Relaxed structures from a DFT study of these cases, among others:
- the reaction AlI* + F* + HI(g) → AlI2* + HF(g) at a top Al atom (originally bonded to 3 O and 3 F) on fluorinated α-Al2O3(0001), with 15.3 F per nm²
- the reaction AlI2* + F* → Al vacancy + AlFI2(g) at a top Al atom (originally bonded to 3 O and 3 F) on fluorinated α-Al2O3(0001), with 15.3 F per nm²
- the reaction Al* + 3 F* → Al vacancy + AlF3(g) at a top Al atom (originally bonded to 3 O and 3 F) on fluorinated α-Al2O3(0001), with 15.3 F per nm²
- the reaction Al* + 3 F* + 2 HI(g) → Al vacancy + AlFI2(g) + 2 HF(g) at a top Al atom (originally bonded to 3 O and 3 F) on fluorinated α-Al2O3(0001), with 15.3 F per nm²
- gaseous AlFI2
- the reaction AlI* + F* + SiI4(g) → AlI2* + SiFI3(g) at a top Al atom (originally bonded to 3 O and 3 F) on fluorinated α-Al2O3(0001), with 15.3 F per nm²
- the reaction Al* + 3 F* + 2 SiI4(g) → Al vacancy + AlFI2(g) + 2 SiFI3(g) at a top Al atom (originally bonded to 3 O and 3 F) on fluorinated α-Al2O3(0001), with 15.3 F per nm²
- a top Al atom (originally bonded to 3 O and 3 F) carrying 1 I (the surface has 1 F fewer) on fluorinated α-Al2O3(0001), with 15.3 F per nm²

They can include metastable forms and reference structures, such as a clean host or a free molecule. Learned potentials proposed many of the starting structures, and made any amorphous part.

A slab (42 Al, 40 F, 2 I and 42 O atoms), relaxed in r2SCAN+rVV10 with the first 28 atoms held:
126
Lattice="12.5758 0 0 -6.2879 10.891 0 0 0 25" pbc="T T F"
F 10.91 0.639 6
F 1.387 1.123 6.001
F 3.873 1.349 6.001
F 6.419 2.195 6.001
F 9.472 2.679 6
F -0.618 2.905 6
F 1.928 3.751 6
F 4.981 4.235 6
F 7.466 4.461 6
F -2.563 5.307 6
F 0.489 5.791 6
F 2.975 6.017 6
F 5.521 6.863 6
F -4.002 7.347 6
F -1.516 7.573 6
F 1.03 8.419 6.001
F 4.082 8.903 6
F 6.568 9.129 6
F -3.462 9.975 6
F -0.409 10.459 6
F 2.077 10.684 6
Al 5.391 1.038 6.824
Al 0.899 2.593 6.824
Al 8.984 4.149 6.824
Al 4.492 5.705 6.824
Al 0.001 7.261 6.824
Al -4.491 8.817 6.824
Al 3.594 10.373 6.824
Al 6.288 3.636 7.146
Al 1.802 5.188 7.144
Al -2.7 6.744 7.148
Al 0.896 9.849 7.146
Al 2.672 0.509 7.161
Al 10.801 2.056 7.158
Al 5.396 8.32 7.169
O 9.577 0.934 8.048
O 2.314 2.132 8.044
O 6.981 7.83 8.043
O 4.28 0.077 8.071
O 6.769 0.547 8.072
O -0.199 1.633 8.089
O 5.129 2.483 8.063
O 7.871 3.189 8.073
O 10.37 3.659 8.082
O 0.635 4.049 8.053
O 3.388 4.754 8.062
O 5.881 5.22 8.068
O 8.709 5.582 8.073
O -1.116 6.298 8.07
O 1.383 6.782 8.067
O 4.216 7.149 8.069
O -3.1 8.321 8.062
O -0.285 8.705 8.074
O 2.465 9.412 8.066
O 4.968 9.901 8.092
O -4.771 10.251 8.085
Al 8.073 1.549 8.854
Al 3.613 3.13 8.863
Al -0.88 4.668 8.858
Al 7.18 6.226 8.884
Al 2.696 7.782 8.872
Al -1.817 9.328 8.874
Al -6.279 10.878 9.139
Al 5.397 1.034 9.409
Al 0.947 2.574 9.386
Al 8.966 4.162 9.414
Al 4.5 5.722 9.429
Al -0.011 7.261 9.429
Al -4.53 8.806 9.413
Al 3.598 10.369 9.405
O 11.115 0.511 10.217
O 1.159 1.009 10.225
O 3.9 1.687 10.219
O 6.697 2.036 10.245
O -0.571 3.237 10.196
O 2.225 3.608 10.228
O 4.715 4.083 10.246
O 0.205 5.628 10.248
O 2.965 6.335 10.234
O 8.302 7.168 10.242
O 3.787 8.746 10.243
O 6.574 9.385 10.223
O -3.207 9.809 10.226
O 8.347 0.108 10.256
O 9.177 2.505 10.263
O 7.461 4.773 10.252
O -2.29 5.11 10.268
O 5.798 6.712 10.251
O -1.531 7.882 10.261
O 1.287 8.258 10.252
O -0.719 10.309 10.274
Al 10.818 2.08 10.872
Al 2.671 0.572 10.992
Al 1.801 5.184 11.15
Al 5.415 8.401 11.145
Al 6.295 3.641 11.166
Al -2.71 6.715 11.17
Al 0.864 9.835 11.16
Al 8.058 1.532 11.451
Al 3.6 3.117 11.465
Al -0.889 4.636 11.469
Al 7.156 6.259 11.482
Al 2.708 7.764 11.46
Al -1.858 9.332 11.48
F -1.814 3.289 12.24
F 7.072 0.392 12.336
F 2.567 1.926 12.261
F 5.115 2.793 12.307
F 7.631 2.986 12.325
F 0.623 4.339 12.304
F 3.103 4.569 12.317
F 6.17 5.063 12.326
F 8.667 5.908 12.322
F -1.421 6.057 12.346
F 1.671 6.618 12.307
F 4.219 7.459 12.289
F 6.678 7.741 12.327
F -2.84 8.144 12.324
F -0.338 9.065 12.338
F 2.194 9.238 12.301
F -2.562 10.73 12.326
F 9.66 1.065 12.411
F 4.97 9.752 12.419
Al 4.349 10.874 13.575
I 0.059 1.324 14.137
I 2.921 10.097 15.41

A slab (42 Al, 40 F, 2 I and 42 O atoms), relaxed in r2SCAN+rVV10 with the first 28 atoms held:
126
Lattice="12.5758 0 0 -6.2879 10.891 0 0 0 25" pbc="T T F"
F 10.91 0.639 6
F 1.387 1.123 6.001
F 3.873 1.349 6.001
F 6.419 2.195 6.001
F 9.472 2.679 6
F -0.618 2.905 6
F 1.928 3.751 6
F 4.981 4.235 6
F 7.466 4.461 6
F -2.563 5.307 6
F 0.489 5.791 6
F 2.975 6.017 6
F 5.521 6.863 6
F -4.002 7.347 6
F -1.516 7.573 6
F 1.03 8.419 6.001
F 4.082 8.903 6
F 6.568 9.129 6
F -3.462 9.975 6
F -0.409 10.459 6
F 2.077 10.684 6
Al 5.391 1.038 6.824
Al 0.899 2.593 6.824
Al 8.984 4.149 6.824
Al 4.492 5.705 6.824
Al 0.001 7.261 6.824
Al -4.491 8.817 6.824
Al 3.594 10.373 6.824
Al 6.287 3.632 7.146
Al 1.799 5.184 7.147
Al -2.693 6.741 7.147
Al 0.897 9.854 7.144
Al 2.673 0.511 7.162
Al 10.8 2.058 7.162
Al 5.396 8.322 7.163
O 9.574 0.934 8.044
O 2.31 2.129 8.045
O 6.985 7.824 8.044
O 4.279 0.076 8.072
O 6.768 0.554 8.067
O -0.197 1.629 8.085
O 5.124 2.486 8.063
O 7.865 3.197 8.065
O 10.37 3.665 8.071
O 0.631 4.044 8.06
O 3.388 4.755 8.064
O 5.879 5.227 8.078
O 8.715 5.588 8.075
O -1.113 6.294 8.074
O 1.383 6.779 8.066
O 4.222 7.153 8.082
O -3.096 8.318 8.07
O -0.281 8.701 8.07
O 2.463 9.412 8.057
O 4.972 9.895 8.089
O -4.767 10.246 8.085
Al 8.07 1.562 8.867
Al 3.604 3.124 8.864
Al -0.886 4.654 8.872
Al 7.193 6.222 8.872
Al 2.685 7.788 8.863
Al -1.801 9.331 8.874
Al -6.279 10.884 9.134
Al 5.402 1.034 9.411
Al 0.921 2.565 9.404
Al 8.977 4.155 9.41
Al 4.498 5.716 9.432
Al -0.008 7.25 9.43
Al -4.501 8.803 9.403
Al 3.585 10.406 9.393
O 8.337 0.113 10.235
O 11.13 0.493 10.21
O 1.166 0.994 10.228
O 3.899 1.689 10.219
O 6.694 2.035 10.246
O 9.169 2.526 10.223
O -0.604 3.199 10.222
O 2.221 3.602 10.23
O 7.456 4.777 10.243
O 0.21 5.614 10.25
O 2.968 6.342 10.235
O 3.758 8.77 10.222
O 6.599 9.364 10.208
O -3.201 9.803 10.24
O 4.714 4.087 10.251
O -2.286 5.106 10.274
O 5.813 6.733 10.288
O 8.304 7.17 10.273
O -1.524 7.876 10.261
O 1.287 8.255 10.253
O -0.707 10.299 10.259
Al 2.681 0.567 10.999
Al 10.751 2.015 10.982
Al 5.353 8.42 10.985
Al 6.286 3.618 11.163
Al 1.806 5.18 11.151
Al -2.679 6.708 11.177
Al 0.885 9.851 11.165
Al 8.098 1.54 11.474
Al 3.587 3.108 11.47
Al -0.877 4.604 11.476
Al 7.195 6.202 11.467
Al 2.688 7.771 11.465
Al -1.831 9.332 11.476
F 4.259 7.453 12.216
F 7.076 0.398 12.329
F 9.66 1.218 12.26
F 2.539 1.918 12.266
F 5.101 2.79 12.313
F 7.611 3.011 12.311
F -1.73 3.291 12.321
F 0.648 4.332 12.306
F 3.114 4.57 12.316
F 6.169 5.065 12.324
F 8.697 5.882 12.327
F -1.395 6.051 12.341
F 1.684 6.612 12.317
F -2.82 8.146 12.33
F -0.317 9.057 12.333
F 2.204 9.229 12.319
F -2.456 10.775 12.288
F 5.315 9.556 12.488
F 6.792 7.649 12.558
Al 6.142 8.804 13.843
I -4.74 10.418 14.59
I 4.855 7.576 15.53

A slab (42 Al, 40 F, 2 I and 42 O atoms), relaxed in r2SCAN+rVV10 with the first 28 atoms held:
126
Lattice="12.5758 0 0 -6.2879 10.891 0 0 0 25" pbc="T T F"
F 10.91 0.639 6
F 1.387 1.123 6.001
F 3.873 1.349 6.001
F 6.419 2.195 6.001
F 9.472 2.679 6
F -0.618 2.905 6
F 1.928 3.751 6
F 4.981 4.235 6
F 7.466 4.461 6
F -2.563 5.307 6
F 0.489 5.791 6
F 2.975 6.017 6
F 5.521 6.863 6
F -4.002 7.347 6
F -1.516 7.573 6
F 1.03 8.419 6.001
F 4.082 8.903 6
F 6.568 9.129 6
F -3.462 9.975 6
F -0.409 10.459 6
F 2.077 10.684 6
Al 5.391 1.038 6.824
Al 0.899 2.593 6.824
Al 8.984 4.149 6.824
Al 4.492 5.705 6.824
Al 0.001 7.261 6.824
Al -4.491 8.817 6.824
Al 3.594 10.373 6.824
Al 6.29 3.635 7.149
Al 1.801 5.19 7.143
Al -2.7 6.742 7.148
Al 0.897 9.849 7.146
Al 2.671 0.51 7.158
Al 10.799 2.056 7.163
Al 5.396 8.32 7.167
O 9.567 0.932 8.048
O 2.316 2.137 8.04
O 6.982 7.825 8.038
O 4.279 0.079 8.069
O 6.772 0.546 8.079
O -0.201 1.636 8.085
O 5.128 2.483 8.063
O 7.88 3.184 8.088
O 10.368 3.652 8.091
O 0.635 4.053 8.05
O 3.386 4.758 8.062
O 5.881 5.217 8.068
O 8.711 5.578 8.07
O -1.113 6.3 8.067
O 1.385 6.786 8.068
O 4.214 7.152 8.073
O -3.099 8.321 8.059
O -0.284 8.706 8.071
O 2.462 9.417 8.078
O 4.965 9.897 8.085
O -4.773 10.249 8.075
Al 8.077 1.546 8.866
Al 3.611 3.135 8.861
Al -0.881 4.67 8.86
Al 7.188 6.22 8.876
Al 2.694 7.784 8.881
Al -1.815 9.328 8.868
Al 6.285 10.875 9.125
Al 5.392 1.034 9.404
Al 0.944 2.581 9.379
Al 8.982 4.141 9.439
Al 4.494 5.727 9.427
Al -0.01 7.268 9.426
Al -4.528 8.804 9.399
Al 3.587 10.373 9.411
O 11.089 0.507 10.191
O 1.162 1.002 10.192
O 3.896 1.69 10.219
O 6.69 2.052 10.231
O -0.559 3.264 10.197
O 2.218 3.612 10.228
O 4.698 4.087 10.242
O 2.968 6.345 10.245
O 5.799 6.709 10.246
O 8.3 7.165 10.232
O 6.58 9.382 10.207
O -3.212 9.811 10.216
O 8.351 0.114 10.309
O 9.215 2.479 10.346
O 7.462 4.768 10.251
O -2.285 5.133 10.252
O 0.21 5.645 10.25
O -1.536 7.891 10.252
O 1.287 8.266 10.256
O 3.789 8.755 10.258
O -0.726 10.306 10.263
Al 2.668 0.569 10.968
Al 10.94 2.066 10.954
Al 5.433 8.387 11.128
Al 6.261 3.657 11.154
Al 1.796 5.194 11.154
Al -2.714 6.727 11.157
Al 0.85 9.831 11.173
Al 8.002 1.559 11.462
Al 3.566 3.109 11.468
Al -0.9 4.671 11.467
Al 7.164 6.248 11.472
Al 2.709 7.785 11.476
Al -1.869 9.337 11.47
F -1.892 3.414 12.239
F 6.946 0.413 12.29
F -0.487 1.465 12.318
F 2.511 1.91 12.25
F 5.082 2.796 12.304
F 7.559 3.018 12.325
F 0.607 4.354 12.31
F 3.088 4.562 12.324
F 6.145 5.078 12.315
F 8.676 5.901 12.312
F -1.414 6.108 12.331
F 1.682 6.623 12.318
F 4.229 7.502 12.304
F 6.7 7.722 12.318
F -2.866 8.158 12.31
F -0.362 9.055 12.339
F 2.151 9.229 12.338
F -2.562 10.743 12.311
F 5.178 9.747 12.417
Al 11.742 0.197 13.438
I 9.421 1.018 14.05
I -5.345 10.695 15.063

A molecule (1 Al, 1 F and 2 I atoms), relaxed in r2SCAN+rVV10:
4
pbc="F F F"
Al 0.076 0.034 -0.149
F 0.808 0.36 -1.575
I -1.337 -1.951 0.002
I 0.453 1.557 1.722

A molecule (2 Al, 2 F and 4 I atoms), relaxed in r2SCAN+rVV10:
8
pbc="F F F"
Al 1.382 0.11 -0.012
F -0.026 0.198 -1.149
I 2.686 -1.925 -0.392
I 2.351 2.328 0.349
Al -1.382 -0.111 0.011
F 0.026 -0.198 1.149
I -2.684 1.926 0.392
I -2.352 -2.328 -0.349
